Relaxed point defects in SbZrInHf2Rb3CsO12 (P3m1)

Each is one defect in a periodic cell, named by the atoms that it adds and removes. Nearby atoms may have rearranged, and its site needn't be the most stable one. Unless it was free, the lattice is the bulk crystal's, which may come from another functional.

Sb in place of one O atom (Cs3Hf6In3O35Rb9Sb4Zr3, charge +3), loosely relaxed in r2SCAN:
63
Lattice="0 0 10.162 8.8284 5.0971 0 0 10.1941 0" pbc="T T T"
Sb 7.436 9.29 0.019
Sb 5.253 10.552 0.338
O 1.452 4.283 1.101
O 8.778 6.786 1.096
O 4.313 4.327 1.213
O 7.37 4.326 1.162
O 2.876 6.734 1.162
O 1.34 9.381 1.215
Rb 2.761 1.796 1.3
Rb 5.756 6.776 1.299
Rb 8.776 12.002 1.299
O 4.19 9.45 1.408
O 5.684 12.02 1.409
Zr 0.194 3.28 2.346
Zr 5.852 3.623 2.337
Zr 2.725 8.4 2.338
Rb 2.898 5.119 3.476
Rb 8.78 5.115 3.476
O 7.368 7.738 3.629
O 8.748 10.128 3.625
Rb 5.831 10.22 3.606
O 1.467 2.544 3.684
O 1.425 7.651 3.749
O 4.448 2.66 3.822
O 5.853 5.121 3.751
O 4.297 7.674 3.801
O 2.856 10.099 3.822
O 7.269 12.819 3.803
Hf 5.879 6.83 4.819
Hf 3.006 11.849 4.823
Hf 8.79 11.869 4.818
In 8.78 8.514 5.249
In 3.002 8.497 5.412
In 5.909 13.526 5.411
O 1.655 2.432 6.229
O 5.935 5.228 6.344
O 0.084 5.254 6.28
O 1.376 7.52 6.344
O 7.251 7.482 6.282
O 4.656 7.543 6.427
O 3.016 10.369 6.426
O 4.291 12.576 6.423
O 7.562 12.57 6.43
Rb 3.04 5.082 6.661
Rb 0.054 10.104 6.66
Rb 5.948 10.15 6.86
Hf 2.913 1.707 7.857
Hf 5.939 6.617 7.89
Hf 0.174 6.826 7.891
Cs 0.313 3.209 8.323
O 7.477 5.842 8.924
O 1.612 5.879 8.927
Cs 3.034 8.453 8.861
Cs 5.963 13.523 8.859
O 3.008 3.423 8.99
O 4.448 5.879 9.014
O 6.219 8.336 9.003
O 0.07 8.486 9.014
O 7.652 10.819 8.999
O 1.475 10.961 8.991
O 4.346 11.075 8.964
Sb 2.958 5.089 10.137
Sb 0.007 10.174 10.137

Sb in place of one O atom (Cs3Hf6In3O35Rb9Sb4Zr3, charge +5), loosely relaxed in r2SCAN:
63
Lattice="0 0 10.162 8.8284 5.0971 0 0 10.1941 0" pbc="T T T"
Sb 0.086 10.106 0.057
Sb 7.377 7.884 0.242
O 1.429 4.258 1.095
O 4.669 9.317 1.126
O 4.297 4.187 1.184
O 7.427 4.321 1.175
O 2.879 6.721 1.194
O 8.817 6.753 1.169
O 1.485 9.386 1.207
O 5.924 11.819 1.186
Rb 2.96 11.88 1.237
Rb 0.008 6.796 1.268
Rb 5.473 6.457 1.562
Zr 2.937 8.466 2.299
Zr 5.902 13.559 2.286
Zr 0.328 3.403 2.513
Rb 5.945 10.168 3.424
Rb 2.994 5.106 3.496
Rb 0.027 10.171 3.499
O 1.574 2.547 3.685
O 0.056 5.027 3.717
O 7.481 7.687 3.715
O 3.027 10.109 3.735
O 7.333 12.773 3.729
O 5.909 5.02 3.807
O 1.572 7.689 3.758
O 4.397 7.67 3.763
O 4.551 12.741 3.752
Hf 0.005 6.843 4.827
Hf 5.916 6.81 4.798
Hf 3.042 11.852 4.825
In 2.918 8.531 5.367
In 8.746 8.521 5.385
In 5.89 13.584 5.376
O 1.608 2.482 6.269
O 8.803 10.427 6.329
O 4.228 2.464 6.382
O 5.873 5.301 6.422
O 1.266 7.598 6.391
O 4.539 7.583 6.385
O 7.144 7.565 6.377
O 2.91 10.408 6.381
O 7.512 12.667 6.39
Rb 2.927 5.131 6.661
Rb 8.786 5.139 6.729
Rb 5.871 10.23 6.664
Hf 5.691 6.759 7.791
Hf 2.866 1.748 7.863
Hf 0.008 6.878 7.909
Cs 0.288 3.594 8.413
Cs 5.881 3.475 8.838
Cs 2.928 8.523 8.842
O 4.358 11.094 8.901
O 1.338 0.882 9.016
O 2.938 3.477 8.957
O 1.495 5.977 8.981
O 4.353 5.955 9.025
O 5.996 8.555 9.048
O 8.785 13.687 8.99
O 7.312 10.939 9.092
O 7.329 6.287 9.278
Sb 5.687 10.42 10.041
Sb 2.908 5.097 10.146

Sb in place of one O atom (Cs3Hf6In3O35Rb9Sb4Zr3, charge +7), loosely relaxed in r2SCAN:
63
Lattice="0 0 10.162 8.8284 5.0971 0 0 10.1941 0" pbc="T T T"
Sb 8.795 5.171 0.011
Rb 2.93 11.44 0.983
O 7.399 4.364 1.206
O 8.822 6.808 1.181
O 1.36 9.389 1.178
O 4.451 9.374 1.179
O 7.244 9.454 1.21
O 5.835 11.903 1.206
O 2.873 6.702 1.288
Rb 5.771 6.804 1.306
Rb 8.82 11.919 1.348
O 1.52 4.301 1.425
O 4.17 4.267 1.35
Zr 8.491 8.403 2.217
Zr 2.932 8.568 2.263
Zr 6.091 13.611 2.272
Sb 2.861 3.445 2.462
Rb 0.011 0.074 3.485
O 4.194 2.66 3.547
Rb 5.819 10.263 3.514
O 1.523 2.694 3.601
O 5.73 5.014 3.828
O 7.43 7.653 3.779
O 4.351 7.799 3.795
O 1.446 7.892 3.843
O 2.928 10.19 3.781
O 7.187 12.865 3.829
Rb 2.857 5.713 3.973
O 8.809 10.184 4.392
Hf 5.81 6.812 4.904
Hf 8.786 12.106 4.878
Hf 2.913 11.788 5.008
In 8.723 8.379 5.394
In 2.927 8.536 5.442
In 5.913 3.515 5.493
O 1.565 2.471 6.297
O 4.268 12.625 6.258
O 4.491 7.489 6.408
O 7.104 7.649 6.407
O 5.917 5.354 6.458
O 1.244 7.262 6.451
O 2.868 10.398 6.49
O 7.516 12.531 6.455
Rb 5.836 10.213 6.744
Rb 8.778 5.135 6.756
Rb 2.961 5.041 6.874
Hf 2.9 1.737 8.035
Hf 5.884 6.87 8.019
Hf 8.745 12.086 8.126
Cs 2.921 8.521 8.836
Cs 8.781 8.567 8.813
Cs 5.819 3.46 8.882
O 1.396 0.889 9
O 5.867 8.606 9.042
O 4.407 11.079 8.994
O 7.286 11.076 9.046
O 1.394 5.964 9.083
O 4.38 5.976 9.092
O 7.379 5.993 9.062
O 8.774 13.743 9.052
O 2.87 3.503 9.176
Sb 2.891 5.289 10.085
Sb 5.844 10.25 10.157

Sb in place of one O atom (Cs3Hf6In3O35Rb9Sb4Zr3, charge -1), loosely relaxed in r2SCAN:
63
Lattice="0 0 10.162 8.8284 5.0971 0 0 10.1941 0" pbc="T T T"
Sb 2.904 5.121 0.002
Sb 8.79 5.121 0.002
O 7.194 9.441 1.041
O 7.36 4.286 1.14
O 1.412 4.358 1.087
O 2.913 6.777 1.14
O 8.702 6.797 1.084
O 4.437 9.385 1.138
O 5.863 11.858 1.138
O 4.307 4.276 1.214
Rb 5.821 6.78 1.218
O 1.396 9.426 1.215
Rb 2.986 11.869 1.17
Rb 8.812 11.96 1.216
Zr 8.635 8.608 2.083
Zr 2.95 8.528 2.231
Zr 5.862 13.573 2.232
Rb 2.966 5.274 3.405
Rb 5.945 10.163 3.376
Rb 8.691 15.193 3.404
O 7.202 7.711 3.585
O 8.697 10.306 3.578
O 5.836 5.017 3.739
O 4.332 7.6 3.713
O 1.52 7.737 3.74
O 7.358 12.845 3.71
Sb 1.553 2.511 3.815
O 3.226 9.988 3.835
O 4.735 12.608 3.84
Hf 5.869 6.8 4.758
Hf 8.818 11.911 4.755
Hf 3.418 11.619 5.097
In 2.953 8.421 5.366
In 5.955 13.625 5.366
In 8.761 8.536 5.517
O 5.922 5.286 6.371
O 1.328 7.516 6.367
O 4.56 7.488 6.358
O 7.124 7.574 6.363
O 8.768 10.433 6.362
O 7.568 12.701 6.357
O 1.753 2.383 6.649
O 3.063 10.241 6.561
O 4.433 12.611 6.562
Rb 0.079 0.061 6.678
Rb 2.93 4.997 6.677
Rb 5.936 10.164 6.716
Hf 0.002 6.836 7.915
Hf 5.853 6.775 7.917
Hf 2.907 1.721 8.053
Cs 5.89 3.42 8.848
Cs 2.927 8.482 8.847
Cs 8.81 8.507 8.808
O 1.503 5.934 8.95
O 4.352 5.912 8.996
O 7.384 5.925 8.952
O 5.862 8.534 8.954
O 4.471 11.01 9.004
O 7.311 11.046 8.952
O 8.827 13.664 8.995
O 1.42 0.819 9.079
O 2.945 3.457 9.08
Sb 5.839 10.223 10.087

Sb in place of one O atom (Cs3Hf6In3O35Rb9Sb4Zr3, charge +2, atomic moments summing to 0.7 μB), loosely relaxed in r2SCAN:
63
Lattice="0 0 10.162 8.8284 5.0971 0 0 10.1941 0" pbc="T T T"
Sb 7.449 9.283 0.135
Sb 5.258 10.548 0.257
O 1.497 4.297 1.126
O 8.791 6.74 1.125
O 4.328 4.335 1.209
O 7.375 4.308 1.163
O 2.893 6.739 1.163
O 1.344 9.366 1.211
Rb 2.772 1.791 1.262
Rb 5.771 6.779 1.321
Rb 8.781 11.988 1.321
O 4.176 9.478 1.389
O 5.647 12.019 1.391
Zr 0.194 3.28 2.314
Zr 5.85 3.594 2.322
Zr 2.749 8.416 2.323
Rb 2.911 5.12 3.471
Rb 8.786 5.102 3.471
O 1.492 2.529 3.614
Rb 5.867 10.197 3.555
O 7.409 7.699 3.672
O 8.801 10.111 3.67
O 4.468 2.652 3.799
O 5.863 5.103 3.762
O 1.444 7.651 3.761
O 4.314 7.666 3.806
O 2.874 10.084 3.8
O 7.281 12.807 3.808
Hf 5.885 6.819 4.835
Hf 3.007 11.848 4.786
Hf 8.801 11.87 4.835
In 8.771 8.52 5.249
In 2.996 8.492 5.403
In 5.907 13.535 5.403
O 1.648 2.441 6.133
O 0.061 5.263 6.304
O 7.233 7.497 6.304
O 5.927 5.234 6.358
O 1.368 7.525 6.358
O 4.643 7.543 6.435
O 2.98 10.38 6.397
O 4.265 12.6 6.394
O 7.553 12.582 6.436
Rb 3.028 5.093 6.669
Rb 0.039 10.108 6.669
Rb 5.942 10.152 6.901
Hf 2.858 1.738 7.831
Hf 5.941 6.647 7.919
Hf 0.149 6.81 7.92
Cs 0.331 3.199 8.299
O 7.469 5.832 8.935
O 1.618 5.893 8.936
Cs 3.024 8.465 8.854
O 4.261 11.124 8.912
Cs 5.946 13.524 8.854
O 3.003 3.446 8.983
O 4.443 5.887 9.015
O 0.061 8.487 9.016
O 1.453 10.955 8.984
O 6.206 8.31 9.069
O 7.67 10.844 9.068
Sb 2.965 5.097 10.141
Sb 0.004 10.164 10.141

Sb in place of one O atom (Cs3Hf6In3O35Rb9Sb4Zr3, charge +4, atomic moments summing to 0.8 μB), loosely relaxed in r2SCAN:
63
Lattice="0 0 10.162 8.8284 5.0971 0 0 10.1941 0" pbc="T T T"
Sb 0.064 10.161 0.036
Sb 7.191 7.847 0.31
O 0.033 1.709 1.135
O 1.429 4.274 1.116
O 4.609 9.285 1.124
O 4.26 4.153 1.187
O 7.416 4.348 1.179
O 2.834 6.726 1.191
O 1.46 9.408 1.191
Rb 2.972 11.867 1.24
O 5.909 11.871 1.187
Rb 8.825 11.904 1.243
Rb 5.366 6.392 1.684
Zr 2.924 8.496 2.264
Zr 5.905 13.56 2.289
Zr 0.315 3.378 2.499
Rb 5.938 10.163 3.405
Rb 2.962 5.106 3.516
Rb 0.021 10.178 3.486
O 1.566 2.554 3.7
O 0.038 5.024 3.704
O 1.554 7.694 3.728
O 7.471 7.681 3.723
O 3.009 10.121 3.734
O 7.332 12.764 3.707
O 5.909 5.009 3.848
O 4.378 7.686 3.804
O 4.545 12.738 3.763
Hf 0.016 6.844 4.809
Hf 5.917 6.809 4.83
Hf 3.039 11.855 4.842
In 2.935 8.521 5.352
In 8.773 8.52 5.391
In 5.898 13.578 5.378
O 1.629 2.474 6.287
O 0.004 5.333 6.317
O 4.249 2.461 6.392
O 5.896 5.281 6.428
O 7.167 7.549 6.369
O 1.298 7.6 6.359
O 4.553 7.561 6.4
O 2.95 10.399 6.384
O 7.545 12.692 6.356
Rb 2.931 5.12 6.681
Rb 8.818 5.143 6.711
Rb 5.888 10.225 6.653
Hf 5.714 6.734 7.809
Hf 2.906 1.732 7.892
Hf 0.019 6.891 7.899
Cs 0.229 3.563 8.507
Cs 5.883 3.48 8.84
Cs 2.942 8.525 8.834
O 6.008 8.517 8.943
O 4.408 11.081 8.944
O 7.316 11.074 8.948
O 1.377 0.875 8.999
O 2.938 3.47 8.962
O 1.504 5.978 8.976
O 8.795 13.717 8.983
O 4.358 5.952 9.051
O 7.358 6.254 9.237
Sb 5.792 10.412 10.063
Sb 2.894 5.092 10.15

Sb in place of one O atom (Cs3Hf6In3O35Rb9Sb4Zr3, charge +6, atomic moments summing to 0.9 μB), loosely relaxed in r2SCAN:
63
Lattice="0 0 10.162 8.8284 5.0971 0 0 10.1941 0" pbc="T T T"
Sb 8.781 5.162 0.004
Rb 2.926 11.213 0.797
O 0.03 1.719 1.174
O 7.374 4.375 1.203
O 1.297 9.318 1.184
O 4.515 9.298 1.19
O 7.277 9.464 1.206
O 5.795 11.91 1.211
O 2.871 6.766 1.271
Rb 5.795 6.812 1.308
O 4.18 4.369 1.418
Rb 8.796 11.928 1.367
O 1.531 4.396 1.49
Zr 8.542 8.423 2.214
Sb 2.87 3.191 2.31
Zr 2.938 8.549 2.283
Zr 6.052 13.651 2.282
Rb 0.022 0.095 3.474
Rb 5.82 10.284 3.5
O 1.492 2.787 3.705
O 4.219 2.817 3.699
O 2.937 10.253 3.743
O 5.823 5.069 3.819
O 7.425 7.694 3.762
O 4.337 7.801 3.805
O 7.185 12.886 3.828
Rb 2.854 5.603 3.891
O 1.467 7.899 3.861
O 8.761 10.222 4.476
Hf 5.82 6.826 4.896
Hf 8.778 12.138 4.895
Hf 2.91 11.839 4.987
In 8.75 8.366 5.38
In 2.931 8.535 5.435
In 5.868 3.509 5.472
O 4.247 12.622 6.331
O 1.578 2.48 6.352
O 4.507 7.517 6.419
O 7.131 7.613 6.401
O 5.871 5.344 6.453
O 1.237 7.29 6.472
O 2.86 10.4 6.451
O 7.503 12.543 6.467
Rb 8.759 5.123 6.736
Rb 5.862 10.201 6.72
Rb 2.94 5.063 6.878
Hf 2.907 1.739 8.001
Hf 5.865 6.855 8.019
Hf 8.752 12.076 8.135
Cs 2.919 8.503 8.822
Cs 8.792 8.557 8.815
O 1.353 0.857 8.929
Cs 5.803 3.45 8.893
O 4.455 11.044 8.919
O 5.886 8.593 9.031
O 8.751 13.733 9.048
O 1.402 5.961 9.105
O 4.358 5.97 9.104
O 7.363 5.985 9.064
O 7.295 11.067 9.053
O 2.87 3.48 9.21
Sb 2.886 5.27 10.15
Sb 5.858 10.237 10.154

Sb in place of one Cs atom (Cs2Hf6In3O36Rb9Sb4Zr3, charge +2), loosely relaxed in r2SCAN:
63
Lattice="0 0 10.162 8.8284 5.0971 0 0 10.1941 0" pbc="T T T"
O 8.774 6.912 0.95
O 7.43 9.239 0.951
O 7.419 4.342 1.125
O 4.527 9.351 1.125
O 1.505 4.267 1.177
O 4.362 4.267 1.156
O 2.934 6.741 1.156
Rb 0.016 6.809 1.245
O 1.44 9.429 1.164
O 5.944 11.824 1.164
Rb 2.963 11.9 1.244
Rb 5.822 6.76 1.301
Zr 5.891 3.411 2.221
Zr 2.956 8.495 2.221
Zr 0.124 3.468 2.432
Rb 0.015 0.025 3.416
Rb 5.916 10.194 3.417
Rb 2.989 5.124 3.466
O 1.447 2.574 3.725
O 5.909 5.049 3.736
O 0.01 5.06 3.728
O 1.541 7.705 3.726
O 4.385 7.689 3.737
O 2.982 10.139 3.717
O 4.502 12.772 3.726
O 7.33 12.804 3.718
O 7.447 7.696 3.756
Hf 0.008 6.835 4.824
Hf 5.901 6.804 4.782
Hf 2.981 11.879 4.823
In 2.933 8.51 5.328
In 5.895 13.573 5.329
In 8.809 8.483 5.489
O 1.641 2.44 6.35
O 4.246 2.457 6.363
O 5.881 5.271 6.371
O 1.31 7.543 6.363
O 7.161 7.532 6.374
O 4.563 7.552 6.372
O 2.945 10.388 6.358
O 8.821 10.393 6.351
O 7.526 12.646 6.359
Rb 2.891 5.066 6.698
Rb 0.003 10.185 6.675
Rb 5.881 10.198 6.675
Hf 5.775 6.731 7.817
Hf 2.896 1.743 7.922
Hf 0.016 6.733 7.922
Cs 2.955 8.502 8.802
Cs 5.896 13.597 8.802
O 1.391 0.868 8.979
O 2.907 3.439 9
O 1.491 5.895 9
O 4.366 5.917 8.986
O 7.486 6.174 9.006
O 6.148 8.491 9.007
O 4.457 11.01 8.965
O 7.335 10.961 8.979
O 8.82 13.644 8.966
Sb 8.258 8.167 9.451
Sb 2.914 5.08 10.147
Sb 0.038 10.152 10.125
Sb 5.869 10.249 10.126

Sb in place of one Rb atom (Cs3Hf6In3O36Rb8Sb4Zr3, charge +2), loosely relaxed in r2SCAN:
63
Lattice="0 0 10.162 8.8284 5.0971 0 0 10.1941 0" pbc="T T T"
Rb 2.953 1.707 1.24
O 1.523 4.265 1.177
O 4.377 4.285 1.175
O 2.932 6.746 1.175
Rb 0 6.782 1.238
Rb 5.876 6.804 1.24
O 4.455 9.382 1.176
O 7.308 9.361 1.175
O 5.898 11.842 1.176
O 0.001 1.473 1.363
O 1.278 9.455 1.36
O 7.556 14.553 1.36
Zr 5.778 3.337 2.296
Zr 0.001 3.522 2.298
Zr 3.051 8.435 2.296
Sb 0.002 10.188 2.787
Rb 2.945 5.102 3.471
Rb 5.888 10.196 3.471
O 1.396 2.555 3.734
O 4.461 2.577 3.731
O 0.002 5.05 3.73
O 5.929 5.035 3.728
O 7.435 7.65 3.732
O 1.507 7.719 3.728
O 4.371 7.674 3.731
O 2.904 10.13 3.73
O 7.324 12.815 3.728
Hf 2.914 1.684 4.827
Hf 0.001 6.832 4.825
Hf 5.917 6.781 4.826
In 0.002 3.373 5.371
In 5.91 3.413 5.369
In 2.922 8.51 5.369
O 1.647 2.455 6.374
O 4.253 2.456 6.353
O 0.001 5.283 6.356
O 5.881 5.296 6.371
O 1.304 7.54 6.368
O 4.577 7.555 6.356
O 7.183 7.55 6.371
O 2.951 10.394 6.372
O 7.526 12.639 6.371
Rb 0.002 0.001 6.532
Rb 2.945 5.098 6.704
Rb 5.887 10.196 6.704
Hf 2.985 1.724 7.916
Hf 0.001 6.747 7.915
Hf 5.844 6.822 7.916
Cs 0 3.393 8.84
Cs 5.891 3.401 8.839
Cs 2.938 8.498 8.838
O 1.446 0.836 9.01
O 2.949 3.444 9
O 1.508 5.919 9
O 4.372 5.93 9
O 7.384 5.932 9.008
O 0 8.527 9.006
O 5.879 8.541 9
O 4.457 11.027 9.001
O 7.321 11.016 9
Sb 0.001 0 9.99
Sb 2.943 5.098 10.148
Sb 5.886 10.194 10.148

Sb in place of one Rb atom (Cs3Hf6In3O36Rb8Sb4Zr3, charge +1, atomic moments summing to 0.9 μB), relaxed in r2SCAN:
63
Lattice="0 0 10.162 8.8284 5.0971 0 0 10.1941 0" pbc="T T T"
Rb 2.928 1.692 1.229
O 1.525 4.275 1.176
O 4.369 4.281 1.174
O 2.939 6.741 1.174
Rb 0 6.814 1.229
Rb 5.901 6.789 1.229
O 4.463 9.378 1.175
O 7.307 9.37 1.173
O 5.89 11.838 1.175
O 0.002 1.56 1.522
O 7.48 4.318 1.521
O 1.35 9.417 1.52
Zr 5.773 3.334 2.304
Zr 0.002 3.529 2.305
Zr 3.056 8.432 2.304
Sb 0.001 0 2.778
Rb 2.944 5.102 3.47
Rb 5.887 10.195 3.47
O 4.446 2.568 3.736
O 0.002 5.064 3.736
O 4.385 7.666 3.736
O 1.418 2.602 3.767
O 5.872 5.029 3.764
O 1.541 7.673 3.764
O 7.413 7.697 3.765
O 2.958 10.124 3.765
O 7.29 12.767 3.764
Hf 2.924 1.689 4.821
Hf 0.001 6.822 4.821
Hf 5.908 6.785 4.821
In 0.002 3.362 5.372
In 5.92 3.418 5.371
In 2.913 8.516 5.371
O 4.276 2.469 6.346
O 0.002 5.259 6.348
O 4.555 7.566 6.348
Rb 0.002 0.001 6.449
O 1.663 2.471 6.379
O 5.86 5.301 6.377
O 1.309 7.52 6.376
O 7.168 7.567 6.376
O 2.973 10.399 6.377
O 7.521 12.618 6.378
Rb 2.944 5.097 6.698
Rb 5.887 10.195 6.698
Hf 3.014 1.74 7.896
Hf 0.001 6.715 7.895
Hf 5.815 6.838 7.896
O 1.476 0.852 8.865
Cs 0.001 3.385 8.851
Cs 5.897 3.405 8.851
O 7.351 5.949 8.868
O -0.001 8.49 8.867
Cs 2.932 8.503 8.851
O 2.958 3.452 9.001
O 1.511 5.908 9.001
O 4.361 5.933 9
O 5.871 8.549 9
O 4.468 11.03 9.001
O 7.319 11.005 9
Sb 0.001 0 9.847
Sb 2.944 5.099 10.152
Sb 5.887 10.195 10.151

Sb in place of one Hf atom (Cs3Hf5In3O36Rb9Sb4Zr3, charge +1), relaxed in r2SCAN:
63
Lattice="0 0 10.162 8.8284 5.0971 0 0 10.1941 0" pbc="T T T"
O 0 1.64 1.165
O 1.522 4.276 1.166
O 4.358 4.276 1.165
O 7.397 4.273 1.165
O 2.94 6.747 1.164
O 1.418 9.378 1.164
O 4.462 9.377 1.166
O 7.311 9.37 1.165
O 5.88 11.834 1.166
Rb 2.938 1.7 1.311
Rb 5.882 6.797 1.258
Rb 8.824 11.894 1.258
Zr 5.898 3.408 2.194
Zr 2.939 8.474 2.192
Zr 8.808 8.505 2.194
Rb 0 0.002 3.453
Rb 2.94 5.097 3.453
Rb 5.881 10.197 3.453
O 0.019 5.024 3.739
O 5.865 5.024 3.74
O 1.525 7.703 3.739
O 4.357 7.702 3.739
O 7.43 7.667 3.739
O 7.28 12.765 3.74
O 1.481 2.543 3.793
O 4.4 2.545 3.793
O 2.941 10.208 3.793
Hf 5.883 6.798 4.816
Hf 8.826 11.895 4.816
Sb 2.94 1.698 4.894
In 5.898 3.406 5.328
In 2.941 8.483 5.329
In 8.812 8.504 5.328
O 1.656 2.444 6.345
O 4.225 2.44 6.343
O 2.939 10.411 6.35
O 0.002 5.289 6.364
O 5.877 5.29 6.364
O 7.189 7.544 6.363
O 1.299 7.553 6.362
O 4.58 7.556 6.365
O 7.518 12.643 6.366
Rb 2.941 5.106 6.701
Rb 8.82 5.094 6.699
Rb 5.888 10.191 6.699
Hf 5.882 6.795 7.937
Hf 8.825 11.893 7.937
Hf 2.94 1.697 8.027
Cs 5.885 3.4 8.798
Cs 2.939 8.491 8.797
Cs 8.822 8.498 8.798
O 1.431 0.829 9
O 2.939 3.439 8.998
O 1.509 5.921 8.997
O 4.369 5.921 8.998
O 7.396 5.923 8.996
O 5.881 8.543 8.997
O 4.447 11.022 9
O 7.311 11.02 8.997
O 8.826 13.641 8.996
Sb 2.939 5.099 10.153
Sb 8.822 5.096 10.154
Sb 5.885 10.193 10.154

Sb in place of one Hf atom (Cs3Hf5In3O36Rb9Sb4Zr3, charge -1), loosely relaxed in r2SCAN:
63
Lattice="0 0 10.162 8.8284 5.0971 0 0 10.1941 0" pbc="T T T"
Sb 2.943 5.147 0.019
Sb 8.785 5.072 0.018
Sb 5.928 10.17 0.018
Rb 2.943 1.7 1.163
O 1.51 4.317 1.204
O 4.377 4.318 1.2
O 7.394 4.269 1.186
O 8.788 6.726 1.199
O 2.943 6.754 1.187
O 1.391 9.344 1.199
O 4.494 9.344 1.205
O 7.319 9.366 1.186
O 5.928 11.825 1.201
Rb 0 6.795 1.287
Rb 5.884 6.796 1.288
Zr 0.028 3.381 2.214
Zr 5.856 3.381 2.216
Zr 2.942 8.528 2.215
Rb 2.943 5.103 3.473
Rb 8.823 5.094 3.473
Rb 5.89 10.192 3.475
O 1.427 2.571 3.64
O 4.451 2.569 3.633
O 2.94 10.143 3.642
O 5.891 5.04 3.763
O 1.523 7.669 3.761
O 4.362 7.668 3.761
O 7.403 7.678 3.761
O 8.821 10.137 3.761
O 7.311 12.776 3.763
Hf 2.944 1.7 4.723
Hf 0.001 6.795 4.844
Hf 5.885 6.797 4.844
In 5.923 3.419 5.315
In 2.944 8.453 5.313
In 8.793 8.516 5.314
O 1.607 2.474 6.216
O 4.282 2.471 6.213
O 2.948 10.349 6.218
O 5.904 5.289 6.384
O 1.314 7.534 6.38
O 4.571 7.536 6.383
O 7.181 7.565 6.379
O 8.813 10.385 6.381
O 7.532 12.661 6.384
Rb 0.018 0.01 6.733
Rb 2.944 5.077 6.733
Rb 5.871 10.203 6.735
Sb 2.94 1.697 7.892
Hf 0 6.796 7.96
Hf 5.886 6.795 7.96
Cs 0.04 3.376 8.805
Cs 2.944 8.541 8.807
Cs 5.842 13.565 8.807
O 7.35 5.899 9.017
O 1.506 5.976 9.018
O 4.377 5.977 9.014
O 5.93 8.511 9.018
O 7.364 10.995 9.015
O 8.784 13.609 9.016
O 1.34 0.773 9.056
O 2.939 3.548 9.059
O 4.542 10.966 9.059

Sb in place of one Zr atom (Cs3Hf6In3O36Rb9Sb4Zr2, charge +1), loosely relaxed in r2SCAN:
63
Lattice="0 0 10.162 8.8284 5.0971 0 0 10.1941 0" pbc="T T T"
O 0 1.706 1.24
O 1.464 4.243 1.239
O 4.341 4.268 1.169
O 7.409 4.299 1.17
O 2.924 6.723 1.169
O 7.363 9.341 1.24
O 1.416 9.395 1.17
O 4.485 9.364 1.169
O 5.902 11.82 1.17
Rb 2.938 1.7 1.261
Rb 5.888 6.798 1.261
Rb 8.827 11.889 1.262
Zr 5.884 3.397 2.217
Zr 2.941 8.494 2.216
Sb 8.827 8.494 2.296
Rb 2.951 5.102 3.46
Rb -0.001 10.185 3.46
Rb 5.878 10.199 3.46
O 1.357 2.614 3.678
O 4.459 2.587 3.741
O -0.001 4.965 3.678
O 5.897 5.04 3.74
O 1.528 7.665 3.741
O 4.372 7.684 3.74
O 7.467 7.709 3.676
O 2.932 10.138 3.739
O 7.303 12.76 3.74
Hf 0 6.801 4.817
Hf 5.882 6.793 4.816
Hf 2.946 11.89 4.817
In 5.886 3.398 5.339
In 2.944 8.494 5.339
In 8.827 8.494 5.36
O 1.64 2.45 6.327
O 0 5.293 6.327
O 7.185 7.545 6.326
O 5.879 5.295 6.362
O 4.582 7.54 6.363
O 1.294 7.55 6.36
O 2.949 10.392 6.361
O 4.244 12.635 6.359
O 7.532 12.648 6.362
Rb 2.945 5.097 6.707
Rb 0 10.19 6.706
Rb 5.884 10.194 6.706
Hf -0.001 6.804 7.942
Hf 5.876 6.79 7.942
Hf 2.949 11.888 7.941
Cs 5.884 3.398 8.812
Cs 2.941 8.494 8.813
Cs 8.827 8.494 8.837
O 1.425 0.839 9.008
O 2.926 3.442 9.007
O 1.502 5.91 9.007
O 4.372 5.922 8.999
O 7.402 5.936 9.007
O 5.898 8.539 9.007
O 4.454 11.019 8.998
O 7.325 11.008 9.008
O 8.827 13.638 8.999
Sb 2.935 5.092 10.157
Sb 8.827 5.103 10.157
Sb 5.891 10.19 10.156

Sb in place of one Zr atom (Cs3Hf6In3O36Rb9Sb4Zr2, charge -1), loosely relaxed in r2SCAN:
63
Lattice="0 0 10.162 8.8284 5.0971 0 0 10.1941 0" pbc="T T T"
O 0.002 1.564 1.104
O 1.588 4.314 1.107
O 7.24 9.413 1.103
O 4.398 4.296 1.153
O 2.977 6.757 1.155
O 1.421 9.332 1.155
O 4.428 9.394 1.158
O 5.849 11.856 1.156
O 7.406 14.429 1.158
Rb 2.913 1.715 1.273
Rb 5.916 6.814 1.274
Rb 8.827 11.859 1.273
Sb 0.006 3.399 2.182
Zr 5.884 3.398 2.209
Zr 2.942 8.493 2.209
Rb 2.912 5.08 3.424
Rb 8.827 5.135 3.423
Rb 5.92 10.174 3.423
O 5.862 5.029 3.748
O 1.516 7.696 3.748
O 4.344 7.659 3.748
O 2.964 10.129 3.748
O 4.48 12.757 3.747
O 7.31 12.793 3.748
O 1.463 2.556 3.867
O 0.005 5.086 3.871
O 7.363 7.645 3.876
Hf 0 6.831 4.847
Hf 5.853 6.776 4.847
Hf 2.973 11.875 4.846
In 5.886 3.398 5.331
In 2.943 8.495 5.331
In 8.827 8.494 5.357
O 1.638 2.452 6.431
O -0.001 5.29 6.434
O 5.874 5.274 6.379
O 4.561 7.547 6.38
O 7.189 7.549 6.437
O 1.308 7.568 6.377
O 2.955 10.371 6.38
O 4.266 12.639 6.377
O 7.516 12.665 6.381
Rb 2.936 5.092 6.681
Rb 8.826 5.104 6.682
Rb 5.893 10.188 6.681
Hf 2.924 1.708 7.938
Hf 5.902 6.805 7.939
Hf 8.827 11.872 7.939
Cs 5.884 3.398 8.802
Cs 2.942 8.492 8.803
Cs 8.827 8.495 8.853
O 2.967 3.45 8.97
O 1.528 5.942 8.97
O 4.379 5.926 8.985
O 7.386 5.896 8.969
O 5.856 8.545 8.969
O 1.439 10.993 8.967
O 4.444 11.025 8.986
O 7.297 11.041 8.967
O 8.827 13.627 8.987
Sb 2.971 5.114 10.13
Sb 5.856 10.21 10.131
Sb 8.827 15.257 10.131
